Relaxed structures: Fm-3m TaN(100) on I4/mmm Ca4Bi2O(001)

5 cells of TaN(100) on 2 of Ca4Bi2O(001), with [031] along [1-10]; the film is strained by −3.8% and −3.8% in the plane and +2.1% along its normal. The learned potential PET-MAD placed the film on the substrate, for up to three pairs of terminations. DFT then relaxed up to 6 Å on each side of the interface, with the rest of the substrate held and the rest of the film rigid, and the same atoms of each slab alone.

The interface (12 Bi, 24 Ca, 30 N, 6 O and 30 Ta atoms), relaxed in r2SCAN+rVV10:
102
Lattice="4.7218 4.7218 0 -4.7218 4.7218 0 0 0 50.4" pbc="T T F"
Ca -0.003 4.722 6.803
Ca 4.719 4.722 6.803
Bi 2.355 2.361 6.947
Bi 2.355 7.083 6.947
Ca 0 2.36 9.33
Ca -2.363 4.721 9.328
O -0.001 4.72 9.265
Ca 2.358 4.721 9.328
O 4.721 4.72 9.265
Ca -0.001 7.082 9.33
Bi -2.361 2.361 11.648
Bi 2.361 2.361 11.648
Ca 0 0 12.019
Ca 0 4.722 12.019
Ca -2.361 2.361 14.877
Ca 2.361 2.361 14.877
Bi 0 0 15.248
Bi 0 4.722 15.248
O -2.361 2.361 17.564
Ca 0 2.361 17.564
O 2.361 2.361 17.564
Ca -2.361 4.722 17.564
Ca 2.361 4.722 17.564
Ca 0 7.083 17.564
Bi 0 0 19.881
Bi 0 4.722 19.881
Ca -2.361 2.361 20.252
Ca 2.361 2.361 20.252
Ca 0 0 23.11
Ca 0 4.722 23.11
Bi -2.361 2.361 23.481
Bi 2.361 2.361 23.481
O 0.006 0.021 25.748
Ca -2.361 4.722 25.736
O -0.006 4.701 25.749
Ca 0 2.361 25.762
Ca 2.361 4.722 25.819
Ca 0 7.083 25.778
Bi 2.283 7.042 28.134
Bi -2.284 7.122 28.134
Ca -0.165 4.641 28.392
Ca -4.558 4.801 28.393
N -0.827 4.245 30.7
N -3.892 5.199 30.7
Ta -2.763 3.344 31.308
Ta -1.956 6.099 31.31
N 0.001 7.083 31.295
Ta 0.002 2.361 31.371
N 1.957 3.373 31.413
N 2.769 6.071 31.412
Ta 3.928 4.286 31.671
Ta 0.797 5.158 31.671
Ta 1.795 3.179 33.619
Ta 2.929 6.271 33.618
Ta 0.005 7.086 33.633
Ta -0.983 4.246 33.726
Ta -3.736 5.202 33.726
N 3.694 4.263 33.851
N 1.032 5.186 33.852
N -2.872 3.297 34.281
N -1.845 6.152 34.276
N 0.002 2.363 34.367
N 1.903 3.351 35.979
N -0.911 4.274 35.991
N -3.805 5.176 35.991
N 2.824 6.098 35.981
N 0.003 7.085 35.953
Ta -2.828 3.304 36.448
Ta -1.889 6.145 36.446
Ta 0.002 2.364 36.482
Ta 3.779 4.245 36.451
Ta 0.948 5.204 36.451
Ta 1.902 3.312 38.715
Ta -0.932 4.257 38.715
Ta -3.765 5.201 38.715
Ta 2.846 6.145 38.715
Ta 0.013 7.09 38.715
N 0.011 2.368 39.499
N -2.822 3.312 39.499
N 3.789 4.256 39.499
N 0.956 5.201 39.499
N -1.877 6.145 39.499
N 1.898 3.309 41.493
N -0.936 4.254 41.493
N -3.769 5.198 41.493
N 2.842 6.142 41.493
N 0.009 7.087 41.493
Ta 0.008 2.364 41.642
Ta -2.825 3.308 41.642
Ta 3.785 4.253 41.642
Ta 0.952 5.197 41.642
Ta -1.881 6.142 41.642
Ta 1.894 3.306 43.671
Ta -0.939 4.25 43.671
Ta -3.772 5.195 43.671
Ta 2.838 6.139 43.671
Ta 0.005 7.084 43.671
N 0.006 2.363 44.039
N -2.827 3.308 44.039
N 3.784 4.252 44.039
N 0.951 5.196 44.039
N -1.883 6.141 44.039

The strained slab of Fm-3m TaN(100) alone (30 N and 30 Ta atoms), relaxed in r2SCAN+rVV10:
60
Lattice="4.7218 4.7218 0 -4.7218 4.7218 0 0 0 25.6" pbc="T T F"
N -0.936 4.201 5.952
N -3.801 5.194 5.973
N -0.002 7.055 6.138
N 1.928 3.328 6.291
N 2.787 6.066 6.302
Ta -0.004 2.338 6.415
Ta -2.81 3.303 6.384
Ta -1.919 6.082 6.386
Ta 3.857 4.214 6.634
Ta 0.848 5.17 6.63
Ta 1.82 3.147 8.637
Ta 2.9 6.286 8.629
Ta -0.996 4.255 8.712
Ta -3.731 5.175 8.71
Ta 0.008 7.078 8.651
N 3.686 4.278 8.772
N 1.034 5.154 8.77
N -2.862 3.298 9.349
N -1.859 6.137 9.344
N -0.001 2.355 9.361
N 0.001 7.077 10.947
N 1.906 3.361 10.959
N -0.893 4.272 10.971
N -3.828 5.162 10.967
N 2.817 6.073 10.964
Ta 0 2.355 11.477
Ta -2.824 3.299 11.473
Ta 3.78 4.237 11.491
Ta 0.942 5.196 11.492
Ta -1.898 6.134 11.47
Ta 1.893 3.298 13.77
Ta -0.941 4.242 13.77
Ta -3.774 5.186 13.77
Ta 2.837 6.131 13.77
Ta 0.004 7.075 13.77
N 0.002 2.353 14.554
N -2.831 3.297 14.554
N 3.78 4.242 14.554
N 0.947 5.186 14.554
N -1.886 6.13 14.554
N 1.889 3.295 16.548
N -0.945 4.239 16.548
N -3.778 5.183 16.548
N 2.833 6.128 16.548
N 0 7.072 16.548
Ta -0.001 2.349 16.697
Ta -2.834 3.294 16.697
Ta 3.776 4.238 16.697
Ta 0.943 5.182 16.697
Ta -1.89 6.127 16.697
Ta 1.885 3.291 18.726
Ta -0.948 4.236 18.726
Ta -3.781 5.18 18.726
Ta 2.829 6.125 18.726
Ta -0.004 7.069 18.726
N -0.003 2.349 19.094
N -2.836 3.293 19.094
N 3.775 4.237 19.094
N 0.941 5.182 19.094
N -1.892 6.126 19.094
